Relaxed structures: amorphous SiO2/HfO2 with an oxide layer of 75% Ba and 25% Mo

Each slab has the added oxide between SiO2 below and HfO2 above. Learned potentials melted, quenched and relaxed it. DFT then relaxed only its middle, for up to 12 steps.

A slab (Ba6Hf24Mo2O108Si24), relaxed in r2SCAN:
164
Lattice="10.5 0 0 0 10.5 0 0 0 30" pbc="T T F"
O 7.549 8.555 5.225
O 9.002 6.321 5.406
O 10.416 8.448 5.362
O 5.518 10.246 5.569
O 6.22 2.295 5.757
Si 8.935 7.883 5.766
O 3.552 1.296 5.867
O 8.865 1.651 5.95
O 2.024 6.709 6.019
O 2.268 9.375 5.978
O 0.997 1.225 6.095
Si 5.123 1.172 6.247
O 8.237 4.099 6.216
O 0.493 4.634 6.165
Si 1.264 8.144 6.266
Si 6.49 9.203 6.304
Si 9.44 5.14 6.435
Si 2.34 0.419 6.501
Si 7.66 2.62 6.469
Si 10.136 1.412 6.92
Si 1.809 5.321 6.885
O 3.163 4.462 7.188
O 5.609 8.139 7.16
O 8.773 8.165 7.375
O 7.305 10.165 7.352
O 9.89 0.076 7.798
O 0.75 8.021 7.815
O 5.156 1.197 7.885
O 10.246 2.674 7.949
O 9.471 5.821 7.912
O 2.434 0.303 8.111
O 7.465 2.416 8.073
Si 8.641 9.618 8.077
O 1.423 5.681 8.438
O 5.323 3.706 8.585
Si 4.047 4.688 8.579
O 4.529 6.225 8.591
Si 0.167 6.698 8.611
Si 5.025 7.752 8.635
Si 6.013 2.256 8.782
O 3.753 8.69 9.052
Si 2.805 9.94 9.447
Si 10.351 2.802 9.569
O 8.386 9.339 9.634
O 6.22 7.76 9.697
O 1.472 2.533 9.875
O 3.246 4.513 9.992
O 10.302 7.366 10.06
O 9.632 1.486 10.231
O 9.837 4.151 10.162
O 1.54 9.326 10.231
O 6.284 1.837 10.304
O 3.672 0.275 10.53
Si 7.288 8.596 10.581
Si 2.418 3.385 10.83
Si 0.412 8.582 11.145
O 6.417 9.817 11.199
Si 6.574 0.872 11.567
O 3.564 2.567 11.593
Si 9.611 0.955 11.747
O 7.829 7.729 11.78
O 10.052 9.878 11.771
Si 3.794 1.013 11.963
O 1.581 4.097 12.033
Ba 9.164 5.562 12.021
Ba 3.17 6.522 12.09
O 8.032 1.058 12.257
O 0.864 7.634 12.335
O 5.317 1.033 12.592
O 0.003 1.967 12.681
O 2.705 0.478 13.009
O 4.308 8.488 13.214
Si 0.787 3.306 13.298
Ba 6.722 8.669 13.927
O 10.444 4.441 13.973
O 1.993 2.681 14.233
O 5.538 5.895 14.214
O 7.47 3.852 14.312
Si 3.577 8.256 14.619
O 2.807 6.842 14.657
Mo 2.194 0.905 14.824
O 8.159 6.585 14.896
Mo 6.925 5.281 15.095
O 2.496 9.431 15.067
O 0.647 0.683 15.468
Ba 0.321 6.648 15.543
O 4.671 8.454 15.856
O 3.438 1.054 16.096
O 6.391 5.013 16.785
Ba 3.723 5.595 16.828
O 1.301 4.951 17.017
Hf 3.448 9.618 17.155
O 2.164 8.19 17.499
Ba 6.613 1.412 18.09
O 4.954 9.602 18.54
O 2.705 0.259 18.625
O 7.811 9.684 18.631
O 7.808 3.503 18.675
O 5.033 3.413 18.758
O 10.3 6.632 18.79
O 10.355 2.903 18.877
Hf 0.892 4.732 18.88
O 7.614 6.624 18.855
O 5.072 6.665 18.869
Hf 6.462 4.883 19.128
O 0.167 10.041 19.067
Hf 1.081 8.165 19.242
Hf 6.538 8.291 19.258
O 2.309 3.296 19.351
Hf 1.196 1.434 19.462
O 2.289 6.109 19.527
O 7.953 1.303 20.296
Hf 8.991 10.075 20.335
Hf 3.978 2.979 20.411
Hf 8.896 3.084 20.356
Hf 8.971 6.547 20.441
O 2.673 8.511 20.428
Hf 3.86 10.213 20.391
Hf 3.874 6.758 20.473
O 5.144 1.309 20.741
O 10.308 4.846 20.793
O 7.704 4.869 20.765
O 7.845 8.337 20.788
O 2.612 1.291 20.879
O 10.365 1.339 20.945
O 4.887 4.879 20.863
O 10.364 8.215 20.904
O 5.169 8.434 20.883
O 9.194 3.103 22.541
O 9.194 6.595 22.54
O 3.947 10.096 22.549
O 9.197 10.095 22.54
O 3.942 3.099 22.551
O 3.943 6.596 22.55
O 1.222 3.091 22.742
O 6.469 3.095 22.746
O 1.222 6.591 22.745
O 6.471 6.594 22.746
O 1.224 10.092 22.739
O 6.472 10.094 22.741
Hf 0.112 1.34 23.024
Hf 5.359 1.343 23.034
Hf 0.108 4.841 23.027
Hf 5.357 4.845 23.036
Hf 0.111 8.34 23.025
Hf 5.36 8.345 23.034
Hf 2.692 3.09 24.135
Hf 7.947 3.094 24.128
Hf 2.694 6.59 24.135
Hf 7.948 6.592 24.129
Hf 2.694 10.09 24.132
Hf 7.948 10.093 24.126
O 3.99 1.344 24.506
O 9.242 1.346 24.494
O 3.987 4.845 24.509
O 9.24 4.846 24.502
O 3.989 8.343 24.506
O 9.242 8.343 24.497
O 1.547 1.339 24.556
O 6.802 1.343 24.556
O 1.546 4.839 24.558
O 6.8 4.844 24.559
O 1.547 8.342 24.556
O 6.801 8.345 24.557

A slab (Ba6Hf24Mo2O108Si24), relaxed in r2SCAN:
164
Lattice="10.5 0 0 0 10.5 0 0 0 30" pbc="T T F"
O 5.884 4.93 5.248
O 6.747 2.186 5.334
O 7.482 9.965 5.401
O 4.007 6.961 5.533
O 6.456 7.503 5.546
O 4.28 2.982 5.697
O 2.08 8.963 5.741
O 2.395 1.121 5.816
Si 5.82 3.424 5.904
O 1.711 3.65 5.9
O 1.597 6.34 5.87
Si 5.43 6.338 5.976
Si 7.099 0.85 6.201
Si 2.645 7.499 6.222
Si 7.484 8.54 6.212
Si 2.865 2.581 6.337
O 9.919 5.189 6.32
O 8.898 7.745 6.259
Si 1.023 4.974 6.511
Si 1.762 10.338 6.571
O 0.201 0.15 6.901
O 5.765 0.5 7.101
Si 9.241 6.435 7.149
O 8.332 1.097 7.221
O 6.34 3.605 7.445
O 5.428 6.012 7.591
O 7.943 5.783 7.84
O 2.886 7.628 7.827
O 7.07 8.876 7.76
O 3.097 2.569 7.937
Si 9.657 0.679 8.031
O 2.472 10.2 8.015
O 1.308 4.886 8.114
Si 6.574 5.019 8.228
O 10.321 6.966 8.27
Si 6.027 9.979 8.351
Si 3.154 8.936 8.749
O 10.076 2.051 8.825
O 4.735 9.194 8.879
O 9.823 9.903 9.062
Si 0.584 5.835 9.219
Si 3.129 2.592 9.53
O 6.682 0.239 9.603
O 6.652 4.873 9.803
O 9.872 5.026 9.957
O 2.053 8.931 9.975
O 4.037 3.833 10.081
O 3.636 1.206 10.208
O 1.66 2.894 10.16
Si 0.495 9.525 10.215
Si 0.305 2.027 10.292
O 1.597 6.263 10.393
O 0.673 0.555 10.83
O 6.821 2.515 11.017
Si 6.801 0.872 11.142
Si 6.827 4.104 11.217
O 10.304 8.518 11.223
O 9.977 2.831 11.44
Ba 7.873 8.28 11.433
Si 9.724 4.439 11.458
Si 4.119 4.04 11.705
O 8.047 0.207 11.816
Si 3.9 1.004 11.85
O 5.416 0.404 11.903
O 8.185 4.677 11.911
Si 1.699 6.036 12.025
O 5.569 4.66 12.082
O 2.886 4.904 12.248
O 3.999 2.58 12.364
O 0.31 5.163 12.416
O 2.794 0.355 12.761
O 2 7.206 13.014
Ba 0.618 9.301 13.621
Ba 1.697 2.709 13.782
O 8.416 8.307 13.962
O 3.58 3.595 15.066
O 9.89 2.8 15.183
O 5.878 8.584 15.379
Ba 3.291 6.928 15.541
Mo 7.557 7.998 15.505
O 0.808 7.976 15.743
O 7.555 6.287 15.821
O 0.48 0.28 16.192
O 1.629 2.725 16.529
Mo 10.293 1.938 16.631
Si 3.155 3.384 16.589
Ba 5.972 0.516 16.769
O 8.284 8.902 16.864
O 8.586 1.425 17.033
O 3.228 4.881 17.269
O 2.85 8.746 17.298
Hf 0.871 9.005 17.328
O 4.035 2.286 17.454
Ba 8.836 5.266 17.955
O 10.207 2.838 18.308
O 10.223 7.679 18.533
O 7.407 3.202 18.897
O 4.596 10.386 18.928
O 9.914 10.394 18.874
O 4.596 6.994 18.952
O 7.409 7.148 18.981
O 1.991 10.463 18.997
O 7.302 10.476 19.007
O 2.081 6.968 19.09
Hf 8.636 1.621 19.238
O 2.37 3.421 19.246
Hf 3.284 5.349 19.246
Hf 3.326 1.562 19.276
Hf 3.438 8.661 19.312
Hf 8.593 8.768 19.275
O 4.958 4.912 20.238
O 10.268 5.17 20.165
O 4.938 1.881 20.432
Hf 6.097 6.9 20.44
Hf 0.828 3.492 20.541
Hf 0.66 6.982 20.505
Hf 6.33 3.489 20.564
Hf 5.969 10.438 20.558
Hf 0.692 10.458 20.577
O 10.115 1.8 20.665
O 4.911 8.686 20.778
O 10.019 8.694 20.831
O 2.143 1.603 21.013
O 7.444 1.644 21.01
O 2.154 5.245 21.031
O 7.343 5.226 21.036
O 2.111 8.746 20.956
O 7.385 8.769 20.986
O 6.232 6.955 22.65
O 0.979 3.454 22.663
O 6.229 3.454 22.657
O 0.981 6.953 22.652
O 0.982 10.467 22.652
O 6.234 10.464 22.654
O 3.503 6.951 22.841
O 8.754 6.959 22.848
O 3.507 10.457 22.843
O 3.503 3.453 22.857
O 8.755 3.458 22.86
O 8.757 10.461 22.851
Hf 2.387 1.704 23.142
Hf 7.639 1.708 23.144
Hf 2.387 5.202 23.142
Hf 7.639 5.207 23.139
Hf 2.391 8.705 23.13
Hf 7.642 8.709 23.138
Hf 4.974 3.452 24.239
Hf 10.223 3.457 24.246
Hf 4.972 6.952 24.229
Hf 10.223 6.957 24.235
Hf 4.973 10.454 24.234
Hf 10.226 10.458 24.237
O 1.015 1.704 24.616
O 6.263 1.706 24.614
O 1.013 5.209 24.613
O 6.263 5.206 24.606
O 1.015 8.709 24.597
O 6.263 8.705 24.601
O 3.824 1.7 24.668
O 9.075 1.707 24.673
O 3.824 5.207 24.665
O 9.073 5.212 24.667
O 3.824 8.702 24.655
O 9.076 8.708 24.666

A slab (Ba6Hf24Mo2O108Si24), relaxed in r2SCAN:
164
Lattice="10.5 0 0 0 10.5 0 0 0 30" pbc="T T F"
O 0.84 8.941 5.188
O 9.098 7.178 5.43
O 5.346 7.885 5.507
O 3.725 9.862 5.451
O 6.382 10.398 5.642
O 8.989 4.465 5.692
O 1.665 0.791 5.755
O 8.192 1.866 5.847
O 2.261 3.598 5.919
O 4.191 5.452 5.883
O 6.791 5.821 5.908
Si 2.143 9.735 5.892
Si 9.937 8.491 5.967
Si 5.168 9.394 6.075
O 8.937 9.77 6.056
Si 8.383 5.905 6.177
Si 5.375 6.476 6.305
Si 7.77 0.373 6.356
Si 1.586 2.216 6.517
Si 9.028 3.075 6.544
O 0.037 2.566 6.723
Si 2.922 4.879 6.711
O 1.899 6.135 6.95
O 2.336 8.826 7.253
O 10.449 7.977 7.421
Si 1.474 7.513 7.73
O 5.347 9.317 7.703
O 8.534 5.994 7.802
O 2.355 1.893 7.903
O 5.153 6.781 7.902
O 7.542 0.557 7.951
O 8.458 3.424 8.042
O 3.437 4.273 8.142
Si 5.214 8.133 8.818
Si 8.52 4.809 8.912
Si 2.932 2.97 8.957
O 1.629 7.312 9.306
Si 7.219 10.296 9.399
O 4.277 2.313 9.544
O 6.637 8.716 9.517
O 9.935 4.942 9.71
O 4.113 8.013 9.939
O 7.367 4.896 10.077
O 8.65 10.376 10.116
O 6.214 0.764 10.209
O 1.952 3.25 10.205
Si 4.803 1.327 10.749
O 0.389 1.11 10.793
Si 1.181 7.725 10.807
O 0.041 8.846 10.791
O 3.85 10.487 10.914
Si 9.912 10.331 11.092
Si 10.294 5.094 11.299
Si 3.823 8.928 11.286
Si 1.147 2.41 11.445
O 0.917 6.26 11.486
Ba 4.065 4.901 11.572
Si 7.497 5.188 11.71
O 2.363 8.379 11.689
O 0.142 3.635 11.877
O 4.744 2.257 12.034
O 8.986 5.696 12.041
O 6.447 6.402 12.022
O 4.822 8.416 12.397
O 7.166 3.85 12.535
O 7.321 9.005 12.541
O 2.112 2.021 12.616
O 9.5 10.392 12.65
Si 6.257 7.836 12.927
O 7.188 1.164 13.081
Si 8.017 10.268 13.376
Si 7.023 2.659 13.732
O 3.187 4.536 13.774
Hf 3.697 2.272 13.963
O 5.604 3.029 14.402
O 6.136 7.473 14.44
O 0.751 5.564 14.598
O 3.922 0.671 14.892
O 8.177 2.845 14.86
O 8.17 9.903 14.893
Ba 10.346 8.288 15.13
Mo 2.099 4.764 15.315
O 2.412 2.909 15.477
Ba 6.373 5.341 15.804
Ba 5.706 9.648 15.981
O 3.168 5.912 16.142
O 8.708 6.615 16.077
O 2.507 8.887 16.092
O 9.766 1.267 16.782
O 6.789 1.566 16.807
Mo 8.366 2.293 16.776
Ba 2.029 0.804 16.963
O 0.995 4.426 17.036
O 8.621 4.041 17.128
O 0.72 7.21 17.317
Hf 9.79 5.808 17.446
Hf 2.719 7.621 17.487
O 4.987 7.666 17.585
O 6.185 5.024 18.427
O 2.873 2.577 18.793
O 8.113 2.264 18.924
O 2.837 5.808 18.918
O 8.404 6.413 18.886
Hf 6.413 7.086 18.85
O 2.421 9.15 18.889
Hf 1.587 4.127 18.973
O 7.258 8.98 19.047
O 0.078 5.36 19.487
Hf 6.503 3.515 19.65
O 0.319 2.774 19.825
O 5.355 1.812 19.878
O 10.222 0.074 20.23
O 5.216 7.129 20.372
Hf 9.262 1.996 20.531
Hf 1.419 9.277 20.547
Hf 8.615 9.28 20.503
Ba 5.07 9.763 20.534
Hf 3.629 2.425 20.612
O 10.274 7.961 20.563
O 4.923 4.17 20.741
Hf 3.713 5.893 20.689
Hf 9.271 6.137 20.679
O 7.986 4.028 20.995
O 2.585 0.524 21.107
O 2.429 4.132 21.078
O 7.751 0.483 21.175
O 7.774 7.517 21.196
O 2.483 7.601 21.196
O 3.782 2.308 22.792
O 9.031 2.32 22.784
O 3.784 5.814 22.791
O 9.034 5.806 22.784
O 3.78 9.311 22.792
O 9.028 9.307 22.783
O 1.256 2.313 22.978
O 6.504 2.313 22.979
O 1.259 5.813 22.983
O 6.507 5.811 22.976
O 1.254 9.313 22.978
O 6.503 9.313 22.979
Hf 2.374 0.562 23.274
Hf 7.62 0.562 23.267
Hf 2.376 4.062 23.274
Hf 7.627 4.062 23.269
Hf 2.376 7.563 23.276
Hf 7.623 7.562 23.266
Hf 5.042 2.31 24.374
Hf 10.289 2.312 24.368
Hf 5.044 5.81 24.372
Hf 10.289 5.809 24.37
Hf 5.038 9.31 24.375
Hf 10.287 9.31 24.367
O 3.748 0.561 24.746
O 8.997 0.563 24.732
O 3.753 4.063 24.744
O 9 4.064 24.745
O 3.75 7.563 24.747
O 8.998 7.559 24.736
O 0.937 0.561 24.796
O 6.19 0.562 24.799
O 0.941 4.06 24.798
O 6.194 4.061 24.797
O 0.939 7.563 24.799
O 6.193 7.56 24.795

A slab (Ba6Hf24Mo2O108Si24), relaxed in r2SCAN:
164
Lattice="10.5 0 0 0 10.5 0 0 0 30" pbc="T T F"
O 9.739 0.756 5.184
O 1.187 9.284 5.314
O 9.006 8.667 5.512
O 8.738 3.546 5.611
O 8.251 6.157 5.596
Si 10.173 9.781 5.771
O 3.973 8.956 5.913
O 6.047 0.08 6.029
O 2.245 6.961 5.971
Si 9.345 2.083 6.095
O 5.645 2.652 6.121
O 3.972 4.904 6.12
O 6.487 8.022 6.182
Si 2.411 8.58 6.186
Si 8.047 7.609 6.309
Si 8.325 4.835 6.533
O 3.032 2.526 6.639
Si 5.438 9.182 6.589
Si 6.451 1.424 6.833
O 0.265 2.458 6.761
Si 4.377 3.445 6.752
Si 2.793 5.747 6.899
O 8.058 1.578 6.955
Si 1.647 2.975 7.393
O 1.712 4.614 7.371
O 6.914 4.845 7.38
O 10.213 9.863 7.391
O 9.506 5.06 7.645
O 2.159 9.079 7.722
O 8.411 7.379 7.918
O 3.34 6.514 8.212
O 5.422 9.258 8.232
O 4.755 3.789 8.313
O 0.404 7.352 8.315
Si 0.667 8.96 8.335
O 5.941 1.275 8.366
Si 9.608 6.411 8.544
O 1.731 2.239 8.823
Si 6.05 4.673 8.761
Si 6.005 10.399 9.245
O 5.425 5.974 9.564
O 9.463 2.477 9.769
O 7.131 4.005 9.81
Si 3.853 6.517 9.754
O 0.52 9.567 9.762
O 7.502 10.005 9.772
Si 0.612 2.402 10.038
O 9.786 5.939 10.051
O 5.078 0.145 10.549
O 3.659 8.009 10.455
O 0.932 3.858 10.638
Si 8.269 3.19 10.669
O 3.129 5.549 10.848
O 0.872 1.242 11.145
Si 10.412 4.983 11.176
O 8.14 7.741 11.225
Si 8.004 9.299 11.181
Si 0.496 10.167 11.222
O 7.483 2.171 11.626
O 9.062 4.217 11.7
O 9.474 9.959 11.758
Si 3.101 8.521 11.931
O 1.683 9.349 11.991
Si 5.411 10.434 12.127
O 0.815 5.824 12.221
O 6.867 9.755 12.284
Si 2.503 5.653 12.415
Ba 6.252 6.064 12.449
O 4.234 9.435 12.662
O 2.956 7.2 12.847
O 5.429 1.301 12.982
Si 6.737 2.3 13.1
O 2.997 4.599 13.442
O 6.38 3.741 13.616
Ba 9.618 7.715 13.603
O 7.793 1.558 14.147
O 7.737 6.516 14.106
O 0.449 5.506 15.364
O 0.979 8.287 15.392
Ba 0.534 2.735 15.695
O 6.862 9.683 15.702
Mo 7.498 0.776 15.84
Ba 7.785 5.123 16.055
Ba 4.405 8.521 16.182
Ba 4.134 4.174 16.291
Mo 0.772 6.905 16.427
O 9.133 0.986 16.564
O 6.255 1.781 16.597
O 2.536 2.014 16.633
O 5.763 6.394 16.802
O 2.555 6.541 16.856
O 9.502 6.92 16.866
O 0.432 2.8 18.304
O 0.832 7.953 18.333
O 4.208 0.217 18.476
O 7.594 0.22 18.548
O 4.372 2.775 18.474
O 0.715 0.291 18.57
Hf 2.472 1.532 18.574
O 7.708 2.728 18.59
O 7.763 5.445 18.629
O 0.667 5.53 18.572
O 7.668 7.932 18.628
O 4.182 7.965 18.565
O 4.138 5.406 18.699
Hf 5.965 6.72 18.84
Hf 9.41 1.505 18.909
Hf 5.975 1.562 18.913
Hf 2.505 6.731 19.009
Hf 9.395 6.814 18.962
O 2.386 2.969 20.039
Hf 0.644 4.094 20.021
Hf 4.196 4.041 20.142
Hf 0.761 9.439 20.066
Hf 4.183 9.413 20.095
Hf 7.649 9.361 20.084
Hf 7.711 4.094 20.151
O 5.902 8.263 20.336
O 9.523 8.304 20.29
O 5.965 2.939 20.419
O 9.465 2.948 20.371
O 2.425 8.236 20.357
O 2.478 0.264 20.504
O 5.916 0.287 20.539
O 9.421 0.281 20.519
O 5.966 5.478 20.535
O 2.395 5.45 20.594
O 9.438 5.503 20.567
O 0.67 4.362 22.227
O 4.195 4.362 22.23
O 7.683 4.36 22.233
O 0.685 9.612 22.226
O 4.205 9.614 22.223
O 7.695 9.611 22.228
O 0.686 1.64 22.419
O 4.191 1.641 22.417
O 7.689 1.641 22.425
O 0.688 6.888 22.425
O 4.193 6.889 22.426
O 7.689 6.89 22.431
Hf 2.439 0.531 22.703
Hf 5.941 0.527 22.707
Hf 9.437 0.526 22.709
Hf 2.438 5.781 22.71
Hf 5.941 5.776 22.719
Hf 9.435 5.775 22.716
Hf 0.682 3.113 23.811
Hf 4.187 3.112 23.811
Hf 7.685 3.113 23.818
Hf 0.691 8.365 23.812
Hf 4.196 8.367 23.811
Hf 7.694 8.367 23.818
O 2.436 1.972 24.229
O 5.933 1.966 24.234
O 9.438 1.967 24.236
O 2.43 4.412 24.177
O 5.935 4.409 24.196
O 9.429 4.41 24.194
O 2.442 7.225 24.234
O 5.94 7.221 24.243
O 9.444 7.219 24.24
O 2.446 9.665 24.175
O 5.946 9.663 24.186
O 9.442 9.662 24.189

A slab (Ba6Hf24Mo2O108Si24), relaxed in r2SCAN:
164
Lattice="10.5 0 0 0 10.5 0 0 0 30" pbc="T T F"
O 8.508 2.124 5.495
O 2.84 7.321 5.545
O 8 7.351 5.506
O 0.157 7.94 5.463
O 0.565 1.267 5.649
O 5.884 2.443 5.734
O 5.411 6.386 5.71
O 2.162 9.77 5.659
O 3.276 1.653 5.866
O 7.429 4.682 5.863
O 9.048 9.944 5.861
Si 1.643 8.293 6.042
Si 9.534 1 6.128
Si 9.2 8.319 6.112
Si 7.337 3.072 6.168
Si 6.974 6.236 6.181
Si 1.981 0.748 6.275
Si 3.934 6.487 6.404
O 3.195 5.057 6.629
Si 4.66 1.943 6.684
O 4.979 0.571 7.5
O 1.437 8.235 7.639
O 9.583 1.3 7.731
O 9.196 7.953 7.715
O 7.467 2.858 7.776
O 4.41 3.12 7.774
O 7.012 6.582 7.783
O 4.149 7.168 7.846
O 1.915 0.639 7.92
Si 3.121 4.091 7.917
O 1.792 3.168 8.049
O 7.395 0.229 8.347
Si 8.22 1.629 8.535
Si 8.152 7.243 8.743
Si 5.835 0.018 8.753
O 5.703 8.928 8.949
Si 1.863 1.843 9.012
Si 4.413 8.033 9.15
Si 1.731 8.429 9.172
O 3.277 4.781 9.395
O 3.206 9.079 9.385
O 8.653 5.944 9.595
O 1.873 6.902 9.668
O 0.544 1.742 9.966
O 8.463 2.04 10.044
O 8.003 8.328 9.955
O 0.684 9.267 10.029
O 3.014 1.566 10.114
O 5.667 0.797 10.155
O 10.227 4.08 10.336
Si 3.031 6.035 10.366
O 4.428 6.964 10.396
Si 9.861 2.55 10.693
Si 9.424 5.377 10.895
O 5.38 4.042 11.369
O 10.492 6.443 11.412
Si 2.969 0.966 11.643
Si 8.13 8.685 11.55
Si 0.591 9.53 11.633
Si 5.649 0.204 11.67
O 6.693 9.495 11.843
O 2.57 5.921 11.915
O 9.477 9.615 11.882
O 4.077 10.254 11.859
O 1.517 0.329 12.039
O 8.552 4.811 12.148
O 9.521 2.401 12.268
Si 1.162 6.651 12.514
O 8.045 7.47 12.548
O 1.291 8.317 12.474
O 3.498 2.212 12.56
O 5.933 1.297 12.802
Mo 5.202 3.157 12.8
Ba 5.656 6.911 13.037
Si 8.667 3.511 13.153
O 7.048 3.335 13.488
O 4.639 4.336 13.957
O 0.86 6.172 13.962
O 9.4 3.579 14.562
Ba 9.789 8.212 15.049
O 6.902 8.426 15.143
O 10.111 0.347 15.26
O 4.819 6.679 15.681
Ba 6.404 0.728 15.759
Ba 2.207 5.168 15.949
Hf 9.862 2.087 16.018
Ba 6.544 4.468 16.011
Ba 2.332 0.095 16.157
O 4.638 9.338 16.3
O 4.734 2.491 16.455
O 1.151 2.708 16.527
O 1.205 7.602 16.511
Mo 5.794 7.986 16.465
O 7.985 2.454 16.623
O 6.915 6.709 17.365
O 9.886 1.365 18.139
O 6.498 9.039 18.071
O 6.316 1.26 18.332
O 2.785 1.375 18.309
O 2.846 3.974 18.336
O 9.69 6.598 18.328
O 9.675 9.126 18.26
O 2.453 9.248 18.282
O 9.79 3.836 18.355
O 6.332 3.859 18.41
Hf 0.911 7.936 18.433
Hf 4.561 2.492 18.464
Hf 8.032 2.473 18.718
Hf 1.118 2.595 18.672
Hf 8.103 7.793 18.738
O 4.596 6.214 19.482
O 1.353 6.294 19.532
Hf 9.8 5.168 19.806
Hf 6.172 10.317 19.848
Hf 6.2 5.145 19.942
Hf 2.962 5.178 19.932
Hf 2.842 10.377 19.87
Hf 9.848 10.464 19.863
O 4.544 1.078 20.011
O 7.88 6.29 20.038
O 8.096 1.002 20.076
O 1.034 1.094 20.086
O 8.093 3.792 20.331
O 1.029 3.862 20.324
O 0.911 9.021 20.343
O 7.985 9.01 20.339
O 4.564 3.764 20.358
O 4.549 9.12 20.351
O 2.781 4.951 21.997
O 6.279 4.958 21.994
O 9.78 4.952 21.992
O 2.782 10.199 21.996
O 6.28 10.207 21.992
O 9.777 10.203 21.993
O 2.779 2.422 22.189
O 6.279 2.43 22.187
O 9.78 2.425 22.189
O 2.779 7.672 22.19
O 6.279 7.68 22.193
O 9.78 7.675 22.183
Hf 1.031 3.539 22.478
Hf 4.529 3.542 22.478
Hf 8.03 3.543 22.476
Hf 1.03 8.788 22.475
Hf 4.528 8.791 22.48
Hf 8.03 8.793 22.476
Hf 2.779 0.953 23.58
Hf 6.279 0.956 23.577
Hf 9.778 0.954 23.578
Hf 2.779 6.202 23.582
Hf 6.279 6.206 23.581
Hf 9.779 6.205 23.576
O 1.029 4.909 23.95
O 8.03 4.911 23.949
O 1.028 10.159 23.947
O 1.029 2.1 24.008
O 4.529 2.102 24.004
O 8.028 2.104 24.002
O 4.53 4.91 23.953
O 1.026 7.351 24.004
O 4.527 7.352 24.008
O 8.032 7.353 24.003
O 4.531 10.16 23.953
O 8.03 10.161 23.951

A slab (Ba6Hf24Mo2O108Si24), relaxed in r2SCAN:
164
Lattice="10.5 0 0 0 10.5 0 0 0 30" pbc="T T F"
O 2.934 7.616 5.042
O 2.021 5.082 5.195
O 2.283 10.496 5.41
O 10.009 3.853 5.561
O 4.697 5.555 5.6
Si 3.159 6.142 5.726
O 1.854 2.555 5.815
O 7.084 4.106 5.816
Si 2.674 8.983 5.924
Si 1.091 3.98 5.994
O 6.705 0.15 6.174
Si 2.622 1.268 6.394
O 4.266 1.364 6.381
Si 8.585 3.684 6.407
O 9.384 10.019 6.371
Si 6.032 5.204 6.49
O 4.204 9.258 6.501
O 6.965 6.523 6.743
Si 5.177 0.056 6.781
O 8.49 2.088 6.751
O 1.292 8.655 6.755
Si 8.154 0.487 6.902
O 9.471 7.399 6.974
Si 10.236 8.835 7.166
O 2.877 6.383 7.313
O 1.141 4.42 7.56
O 8.774 4.814 7.587
Si 8.352 6.4 7.606
O 2.164 1.002 7.953
O 5.543 4.683 7.964
O 5.476 10.496 8.344
Si 2.068 5.465 8.376
O 8.065 0.122 8.48
O 10.206 9.215 8.747
O 8.093 6.829 9.137
O 1.011 6.301 9.237
O 3.192 4.752 9.266
Si 4.8 4.841 9.394
Si 2.29 1.024 9.563
Si 9.113 10.098 9.615
Si 5.179 0.34 9.872
O 1.311 2.243 9.947
O 3.843 1.27 9.966
O 5.191 6.232 10.174
O 1.879 10.141 10.313
O 9.75 0.77 10.536
O 9.297 3.409 10.528
O 5.123 3.662 10.456
Si 8.42 7.397 10.599
O 8.361 9.017 10.599
O 4.925 9.401 10.586
O 6.36 1.048 10.738
Si 10.384 2.306 10.738
Si 0.866 6.468 10.824
O 9.832 6.867 11.18
O 1.962 7.588 11.23
O 1.138 5.119 11.635
O 7.343 6.707 11.633
Si 1.841 9.192 11.635
Si 5.726 6.439 11.695
Si 4.679 3.669 12.032
Si 4.748 9.225 12.187
O 0.517 2.621 12.299
Si 6.391 1.192 12.381
O 3.11 3.659 12.368
O 5.438 5.069 12.547
O 5.08 7.665 12.517
O 3.194 9.444 12.541
O 0.601 9.236 12.597
Si 1.522 3.915 12.696
O 5.365 2.423 12.764
Ba 8.519 4.198 12.758
O 5.723 10.282 12.942
O 7.764 1.579 13.069
Ba 10.046 0.514 13.971
O 1.151 4.446 14.138
Ba 1.658 7.383 14.326
O 2.102 0.945 14.553
O 7.791 4.737 15.401
O 2.935 9.109 15.793
Mo 2.759 0.387 16.071
O 9.61 1.721 16.106
O 4.321 1.151 16.165
Ba 6.95 1.817 16.186
O 10.434 9.341 16.428
O 1.271 6.564 16.575
Ba 0.783 3.833 16.824
Mo 7.218 5.374 16.933
O 6.303 6.998 16.877
O 5.568 4.519 17.01
O 1.525 1.21 17.163
O 8.704 6.661 17.287
O 6.456 9.863 17.438
Hf 10.101 0.483 17.614
Ba 3.757 7.481 17.724
Hf 0.143 7.691 17.697
Hf 7.319 8.233 18.229
O 7.827 4.218 18.281
O 5.684 2.083 18.371
O 3.308 10.17 18.432
O 8.454 1.359 18.45
O 9.091 9.114 18.698
Hf 4.644 3.922 18.843
Hf 5.202 0.153 18.868
O 2.69 3.66 18.886
O 1.647 8.197 18.963
O 0.074 6.282 19.198
O 10.292 3.542 19.394
O 4.961 5.801 19.443
O 0.484 0.306 19.497
O 5.675 8.523 19.487
O 7.583 6.679 19.683
Hf 9.069 5.135 19.846
Hf 7.494 2.271 19.881
Hf 2.26 10.008 20.227
O 6.658 0.532 20.271
O 5.504 3.249 20.466
Hf 1.421 3.507 20.591
Hf 9.409 9.95 20.662
O 4.24 0.092 20.791
Hf 1.238 6.951 20.809
Hf 5.944 6.989 20.819
O 2.237 1.738 21.09
O 2.432 5.189 21.075
O 0.301 8.657 21.063
O 8.962 1.453 21.152
O 7.773 4.187 21.24
O 2.967 8.206 21.166
O 7.746 9.044 21.418
O 10.192 5.273 21.48
Hf 5.948 10.309 22.082
O 4.973 5.663 22.17
Hf 5.909 3.735 22.34
O 7.339 6.757 22.45
O 6.642 1.909 22.561
O 5.364 8.378 22.725
O 1.837 10.187 22.723
O 1.473 3.542 22.849
O 9.848 10.162 22.847
O 1.691 6.802 22.863
Hf 3.049 1.55 22.985
Hf 8.655 1.407 23.137
O 4.097 3.369 23.138
Hf 8.688 5.23 23.103
O 9.734 7.02 23.101
Hf 2.991 5.163 23.163
Hf 3.28 8.587 23.172
O 9.343 3.326 23.342
O 4.276 0.011 23.41
Hf 8.35 8.53 23.508
O 7.347 10.323 23.506
O 6.779 4.743 23.883
Hf 5.905 6.607 23.962
O 3.91 6.753 24.223
Hf 0.656 10.26 24.436
Hf 0.48 3.375 24.543
O 1.868 1.592 24.648
Hf 0.594 6.913 24.562
O 9.864 1.41 24.83
O 1.949 8.638 24.802
O 1.86 5.017 24.871
O 9.884 5.201 24.883
O 7.18 7.733 24.913
O 9.922 8.67 24.987
